Relaxed point defects in NbNi (R-3m)

Each is one defect in a periodic cell, named by the atoms that it adds and removes. Nearby atoms may have rearranged, and its site needn't be the most stable one. Unless it was free, the lattice is the bulk crystal's, which may come from another functional.

One Nb vacancy (Nb59Ni60, net moment 5 μB), relaxed in r2SCAN:
119
Lattice="0 8.4271 0 7.2981 -12.6406 0 0 -2.809 -27.3397" pbc="T T T"
Nb 4.863 -8.43 -27.065
Nb 2.435 -4.216 -27.065
Nb 0 0.008 -27.066
Ni 6.076 -10.538 -25.334
Ni 3.643 -6.322 -25.337
Ni 6.087 -6.323 -25.335
Ni 4.864 -4.206 -25.337
Ni 1.212 -2.11 -25.335
Ni 3.655 -2.109 -25.337
Ni 2.434 0.008 -25.337
Ni 1.222 2.103 -25.334
Ni 0 4.22 -25.334
Nb 4.866 -8.426 -24.289
Nb 2.432 -4.212 -24.289
Nb 0 -0.003 -24.29
Nb 4.864 -5.617 -22.946
Nb 4.866 -2.809 -22.874
Nb 2.434 -1.403 -22.946
Nb 2.432 1.405 -22.874
Nb 0 2.808 -22.946
Nb 0 5.617 -22.881
Nb 4.869 -8.425 -21.766
Nb 2.429 -4.211 -21.766
Nb 0 -0.003 -21.766
Ni 6.082 -10.533 -20.478
Ni 3.65 -6.32 -20.479
Ni 6.082 -6.32 -20.475
Ni 4.865 -4.214 -20.479
Ni 1.216 -2.107 -20.475
Ni 3.648 -2.106 -20.479
Ni 2.433 -0.001 -20.479
Ni 1.216 2.108 -20.478
Ni 0 4.214 -20.475
Nb 4.858 -8.432 -19.19
Nb 2.441 -4.218 -19.19
Nb 0 0.01 -19.189
Nb 4.878 -5.625 -18.071
Nb 2.42 -1.411 -18.071
Nb 0 2.825 -18.07
Nb 4.865 -2.809 -18.043
Nb 2.433 1.405 -18.043
Nb 0 5.618 -18.041
Nb 4.828 -8.448 -16.654
Nb 2.471 -4.235 -16.654
Nb 0 0.044 -16.653
Ni 6.081 -6.321 -15.662
Ni 1.217 -2.107 -15.662
Ni 0 4.213 -15.659
Ni 6.073 -10.516 -15.646
Ni 3.66 -6.336 -15.645
Ni 4.885 -4.217 -15.645
Ni 3.638 -2.123 -15.645
Ni 2.413 -0.003 -15.645
Ni 1.225 2.125 -15.646
Nb 5.161 -8.258 -13.896
Nb 2.137 -4.044 -13.896
Nb 0 -0.348 -13.897
Ni 4.808 -5.586 -13.665
Ni 2.49 -1.372 -13.665
Ni 0 2.739 -13.666
Nb 4.867 -2.807 -13.423
Nb 2.431 1.406 -13.423
Ni 6.084 -9.167 -11.673
Ni 4.835 -7 -11.671
Ni 3.633 -4.905 -11.703
Ni 6.047 -4.899 -11.671
Ni 2.463 -2.786 -11.671
Ni 1.251 -0.686 -11.671
Ni 3.665 -0.691 -11.703
Ni 0 1.386 -11.704
Ni 1.214 3.473 -11.673
Nb 0 5.618 -10.842
Nb 4.864 -2.809 -10.658
Nb 2.434 1.404 -10.658
Nb 4.879 -8.42 -9.309
Nb 2.42 -4.206 -9.309
Nb 0 -0.016 -9.309
Nb 4.87 -5.622 -9.238
Nb 2.428 -1.408 -9.238
Nb 0 2.813 -9.241
Nb 0 5.618 -8.206
Nb 4.866 -2.809 -8.147
Nb 2.432 1.405 -8.147
Ni 6.083 -9.127 -6.859
Ni 4.868 -7.023 -6.859
Ni 3.649 -4.916 -6.858
Ni 6.083 -4.918 -6.859
Ni 2.43 -2.81 -6.859
Ni 1.215 -0.705 -6.859
Ni 3.649 -0.703 -6.858
Ni 0 1.404 -6.858
Ni 1.215 3.513 -6.859
Nb 4.865 -2.81 -5.575
Nb 2.434 1.404 -5.575
Nb 0 5.618 -5.607
Nb 4.869 -8.425 -4.455
Nb 2.429 -4.211 -4.455
Nb 0 -0.005 -4.455
Nb 4.869 -5.62 -4.405
Nb 2.429 -1.406 -4.405
Nb 0 2.812 -4.406
Nb 4.865 -2.808 -3.054
Nb 2.433 1.406 -3.054
Nb 0 5.618 -3.052
Ni 6.077 -9.126 -2.009
Ni 4.866 -7.029 -2.008
Ni 3.644 -4.913 -2.009
Ni 6.087 -4.913 -2.007
Ni 2.432 -2.816 -2.008
Ni 1.211 -0.699 -2.007
Ni 3.654 -0.699 -2.009
Ni 0 1.398 -2.008
Ni 1.221 3.515 -2.009
Nb 4.868 -2.811 -0.278
Nb 2.43 1.402 -0.278
Nb 0 5.623 -0.275
Ni 4.865 -8.427 -0.003
Ni 2.433 -4.214 -0.003
Ni 0 0.001 -0.001

One Ni vacancy (Nb60Ni59, net moment 1.8 μB), relaxed in r2SCAN:
119
Lattice="0 8.4271 0 7.2981 -12.6406 0 0 -2.809 -27.3397" pbc="T T T"
Nb 4.828 -8.446 -27.068
Nb 2.47 -4.233 -27.068
Nb 0 0.044 -27.067
Ni 6.097 -6.329 -25.418
Ni 1.201 -2.115 -25.418
Ni 0 4.233 -25.42
Ni 6.076 -10.531 -25.342
Ni 3.649 -6.326 -25.343
Ni 4.87 -4.209 -25.343
Ni 3.649 -2.112 -25.343
Ni 2.428 0.005 -25.343
Ni 1.222 2.109 -25.342
Nb 4.881 -8.42 -24.323
Nb 2.418 -4.206 -24.323
Nb 0 -0.018 -24.323
Nb 4.87 -5.621 -22.993
Nb 2.428 -1.408 -22.993
Nb 0 2.815 -22.993
Nb 4.865 -2.809 -22.893
Nb 2.433 1.404 -22.893
Nb 0 5.617 -22.892
Nb 4.867 -8.426 -21.811
Nb 2.431 -4.212 -21.811
Nb 0 -0.002 -21.811
Ni 6.083 -10.535 -20.518
Ni 3.65 -6.32 -20.518
Ni 6.081 -6.321 -20.511
Ni 4.865 -4.215 -20.518
Ni 1.217 -2.107 -20.511
Ni 3.648 -2.106 -20.518
Ni 2.434 -0.002 -20.518
Ni 1.215 2.106 -20.518
Ni 0 4.212 -20.511
Nb 4.865 -8.428 -19.235
Nb 2.434 -4.215 -19.235
Nb 0 0 -19.235
Nb 4.865 -5.618 -18.111
Nb 4.865 -2.81 -18.071
Nb 2.433 -1.405 -18.111
Nb 2.433 1.404 -18.071
Nb 0 2.808 -18.111
Nb 0 5.617 -18.069
Nb 4.864 -8.427 -16.717
Nb 2.434 -4.214 -16.717
Nb 0 0.001 -16.717
Ni 6.087 -10.532 -15.67
Ni 3.654 -6.318 -15.67
Ni 6.077 -6.319 -15.672
Ni 4.866 -4.221 -15.671
Ni 1.221 -2.105 -15.672
Ni 3.644 -2.105 -15.67
Ni 2.433 -0.007 -15.671
Ni 1.211 2.108 -15.67
Ni 0 4.207 -15.672
Nb 4.865 -8.427 -13.949
Nb 2.433 -4.214 -13.949
Nb 0 -0.001 -13.947
Ni 4.866 -5.618 -13.669
Ni 2.432 -1.405 -13.669
Ni 0 2.809 -13.669
Nb 4.865 -2.809 -13.392
Nb 2.433 1.405 -13.392
Nb 0 5.619 -13.394
Ni 6.087 -9.131 -11.668
Ni 4.866 -7.015 -11.668
Ni 3.654 -4.918 -11.669
Ni 6.077 -4.917 -11.667
Ni 2.432 -2.802 -11.668
Ni 1.221 -0.704 -11.667
Ni 3.644 -0.704 -11.669
Ni 0 1.412 -11.667
Ni 1.211 3.51 -11.668
Nb 4.865 -2.809 -10.621
Nb 2.434 1.405 -10.621
Nb 0 5.617 -10.621
Nb 4.865 -8.427 -9.27
Nb 2.433 -4.213 -9.27
Nb 0 0.001 -9.271
Nb 4.865 -5.618 -9.225
Nb 2.433 -1.405 -9.225
Nb 0 2.81 -9.225
Nb 4.865 -2.808 -8.106
Nb 2.433 1.406 -8.106
Nb 0 5.618 -8.106
Ni 6.084 -9.129 -6.82
Ni 4.865 -7.02 -6.82
Ni 3.651 -4.917 -6.82
Ni 6.081 -4.916 -6.827
Ni 2.433 -2.806 -6.82
Ni 1.217 -0.702 -6.827
Ni 3.647 -0.703 -6.82
Ni 0 1.406 -6.827
Ni 1.214 3.511 -6.82
Nb 4.867 -2.81 -5.53
Nb 2.431 1.404 -5.53
Nb 0 5.62 -5.53
Nb 4.865 -8.427 -4.445
Nb 2.433 -4.213 -4.445
Nb 0 0.001 -4.447
Nb 4.87 -5.615 -4.349
Nb 2.428 -1.401 -4.349
Nb 0 2.803 -4.349
Nb 4.88 -2.816 -3.017
Nb 2.418 1.398 -3.017
Nb 0 5.635 -3.017
Ni 6.076 -9.132 -1.998
Ni 4.87 -7.027 -1.998
Ni 3.649 -4.91 -1.998
Ni 2.428 -2.813 -1.998
Ni 3.649 -0.697 -1.998
Ni 1.222 3.509 -1.998
Ni 6.098 -4.907 -1.923
Ni 1.2 -0.693 -1.923
Ni 0 1.385 -1.919
Nb 4.834 -2.792 -0.274
Nb 2.464 1.422 -0.274
Nb 0 5.582 -0.275
Ni 2.433 -4.213 -0.001
Ni 4.865 0 -0.001
